Relaxed structures: I4/mmm CsAuCl3(112) on Pnma GeS(001)

1 cell of CsAuCl3(112) on 2 of GeS(001), with [11-1] along [010]; the film is strained by +1.5% and −3.6% in the plane and +1.6% along its normal. The learned potential PET-MAD placed the film on the substrate, for up to three pairs of terminations. DFT then relaxed up to 6 Å on each side of the interface, with the rest of the substrate held and the rest of the film rigid, and the same atoms of each slab alone.

The interface (12 Au, 36 Cl, 12 Cs, 40 Ge and 40 S atoms), relaxed in r2SCAN+rVV10:
140
Lattice="7.2042 0 0 0 10.5188 0 0 0 60.48" pbc="T T F"
Ge 2.708 0.469 7.072
Ge 6.31 0.469 7.072
S 0.908 1.477 8.341
S 4.51 1.477 8.341
S 2.705 8.924 8.355
S 6.307 8.924 8.355
Ge 0.899 3.919 8.83
Ge 4.501 3.919 8.83
Ge 0.903 9.251 9.95
Ge 4.505 9.251 9.95
S 2.7 3.632 10.408
S 6.302 3.632 10.408
S 0.902 6.888 10.533
S 4.505 6.888 10.533
Ge 2.708 1.262 11.138
Ge 6.31 1.262 11.138
Ge 2.705 6.58 12.126
Ge 6.307 6.58 12.126
S 0.909 1.608 12.724
S 4.511 1.608 12.724
S 2.702 8.924 12.833
S 6.304 8.924 12.833
Ge 0.9 3.96 13.382
Ge 4.503 3.96 13.382
Ge 0.9 9.219 14.428
Ge 4.503 9.219 14.428
S 2.702 3.664 14.977
S 6.304 3.664 14.977
S 0.9 6.854 15.038
S 4.503 6.854 15.038
Ge 2.702 1.299 15.586
Ge 6.304 1.299 15.586
Ge 2.702 6.559 16.633
Ge 6.304 6.559 16.633
S 0.9 1.595 17.181
S 4.503 1.595 17.181
S 2.702 8.924 17.242
S 6.304 8.924 17.242
Ge 0.9 3.96 17.791
Ge 4.503 3.96 17.791
Ge 0.9 9.219 18.838
Ge 4.503 9.219 18.838
S 2.702 3.664 19.386
S 6.304 3.664 19.386
S 0.9 6.854 19.447
S 4.503 6.854 19.447
Ge 2.702 1.299 19.996
Ge 6.304 1.299 19.996
Ge 2.702 6.559 21.042
Ge 6.304 6.559 21.042
S 0.9 1.595 21.591
S 4.503 1.595 21.591
S 2.702 8.924 21.652
S 6.304 8.924 21.652
Ge 0.9 3.96 22.2
Ge 4.503 3.96 22.2
Ge 0.9 9.219 23.247
Ge 4.503 9.219 23.247
S 2.699 3.656 23.791
S 6.305 3.658 23.789
S 0.904 6.867 23.85
S 4.502 6.867 23.898
Ge 2.694 1.317 24.518
Ge 6.306 1.318 24.51
Ge 2.69 6.531 25.465
Ge 6.319 6.53 25.464
S 4.504 1.636 26.101
S 0.893 1.653 26.11
S 2.675 8.932 26.129
S 6.337 8.927 26.112
Ge 4.491 4.014 26.632
Ge 0.901 4.031 26.675
Ge 0.897 9.183 27.735
Ge 4.514 9.169 27.704
S 4.494 6.745 27.979
S 2.717 3.687 28.244
S 6.276 3.716 28.263
S 0.904 6.74 28.256
Ge 6.201 5.832 29.418
Ge 2.788 5.787 29.477
Cl 4.48 9.09 31.132
Cl 0.822 3.967 31.261
Cl 2.742 1.058 32.61
Au 2.656 3.946 32.65
Au 2.772 9.214 32.726
Cs 6.329 1.312 32.832
Cl 2.715 6.853 32.899
Cs 6.338 6.633 33.117
Cl 4.419 3.914 34.129
Cl 1.126 9.318 34.386
Cl 0.846 4.004 34.934
Cl 4.79 9.295 34.994
Cs 2.824 1.393 36.587
Cl 6.409 1.648 36.602
Au 6.42 4.008 36.622
Cs 2.828 6.639 36.638
Au 6.452 9.284 36.588
Cl 6.42 6.373 36.655
Cl 0.862 9.266 38.23
Cl 4.841 4.007 38.354
Cl 4.556 9.267 38.654
Cl 1.331 4.007 38.778
Cl 2.967 1.104 40.4
Cs 6.571 1.37 40.401
Au 2.967 4.006 40.401
Cs 6.57 6.644 40.401
Cl 2.969 6.911 40.403
Au 2.969 9.267 40.401
Cl 4.606 4.006 42.023
Cl 1.381 9.267 42.147
Cl 1.096 4.008 42.448
Cl 5.075 9.267 42.571
Cs 3.11 1.385 44.194
Cl 6.713 1.651 44.196
Au 6.713 4.007 44.194
Cl 6.711 6.363 44.193
Cs 3.111 6.63 44.194
Au 6.712 9.266 44.195
Cl 1.146 9.266 45.816
Cl 5.125 4.007 45.94
Cl 4.84 9.267 46.241
Cl 1.615 4.007 46.365
Cl 3.251 1.104 47.986
Cs 6.855 1.37 47.987
Au 3.252 4.006 47.988
Cs 6.854 6.644 47.987
Cl 3.254 6.911 47.989
Au 3.253 9.267 47.987
Cl 4.9 4.002 49.593
Cl 1.648 9.269 49.692
Cl 1.359 4.009 50.24
Cl 5.329 9.258 50.451
Cs 3.341 1.362 51.664
Cs 3.335 6.651 51.661
Cl 6.934 1.648 51.87
Au 6.89 4.008 51.886
Cl 6.936 6.366 51.879
Au 7.087 9.263 51.951
Cl 5.108 4.004 53.403
Cl 1.643 9.263 53.423

The strained slab of I4/mmm CsAuCl3(112) alone (12 Au, 36 Cl and 12 Cs atoms), relaxed in r2SCAN+rVV10:
60
Lattice="7.2042 0 0 0 10.5188 0 0 0 35.84" pbc="T T F"
Cl 0.843 4.026 6.821
Cl 4.571 9.285 6.816
Cl 2.757 1.133 8.341
Au 2.606 4.025 8.283
Cl 2.757 6.917 8.341
Au 2.816 9.284 8.326
Cs 6.353 1.418 8.521
Cs 6.352 6.634 8.523
Cl 4.35 4.025 9.798
Cl 1.129 9.284 9.934
Cl 0.814 4.025 10.544
Cl 4.805 9.285 10.622
Cs 2.829 1.4 12.186
Cl 6.416 1.665 12.24
Au 6.413 4.024 12.241
Cl 6.416 6.383 12.241
Cs 2.828 6.649 12.187
Au 6.454 9.284 12.221
Cl 0.867 9.282 13.857
Cl 4.846 4.023 13.981
Cl 4.561 9.283 14.281
Cl 1.336 4.023 14.405
Cl 2.972 1.12 16.027
Cs 6.576 1.386 16.028
Au 2.973 4.022 16.028
Cs 6.575 6.66 16.028
Cl 2.974 6.927 16.03
Au 2.974 9.283 16.028
Cl 4.611 4.022 17.65
Cl 1.386 9.283 17.774
Cl 1.102 4.024 18.075
Cl 5.08 9.283 18.198
Cs 3.115 1.401 19.821
Cl 6.719 1.667 19.823
Au 6.718 4.023 19.821
Cl 6.716 6.379 19.82
Cs 3.116 6.646 19.821
Au 6.717 9.282 19.822
Cl 1.151 9.282 21.443
Cl 5.131 4.023 21.567
Cl 4.846 9.283 21.868
Cl 1.62 4.023 21.992
Cl 3.256 1.12 23.613
Cs 6.86 1.386 23.614
Au 3.257 4.022 23.615
Cs 6.86 6.66 23.614
Cl 3.259 6.927 23.616
Au 3.258 9.283 23.614
Cl 4.905 4.018 25.22
Cl 1.654 9.285 25.319
Cl 1.365 4.025 25.867
Cl 5.334 9.274 26.078
Cs 3.346 1.378 27.291
Cs 3.341 6.667 27.289
Cl 6.94 1.664 27.497
Au 6.895 4.024 27.513
Cl 6.941 6.382 27.506
Au 7.092 9.279 27.578
Cl 5.113 4.02 29.03
Cl 1.648 9.279 29.05
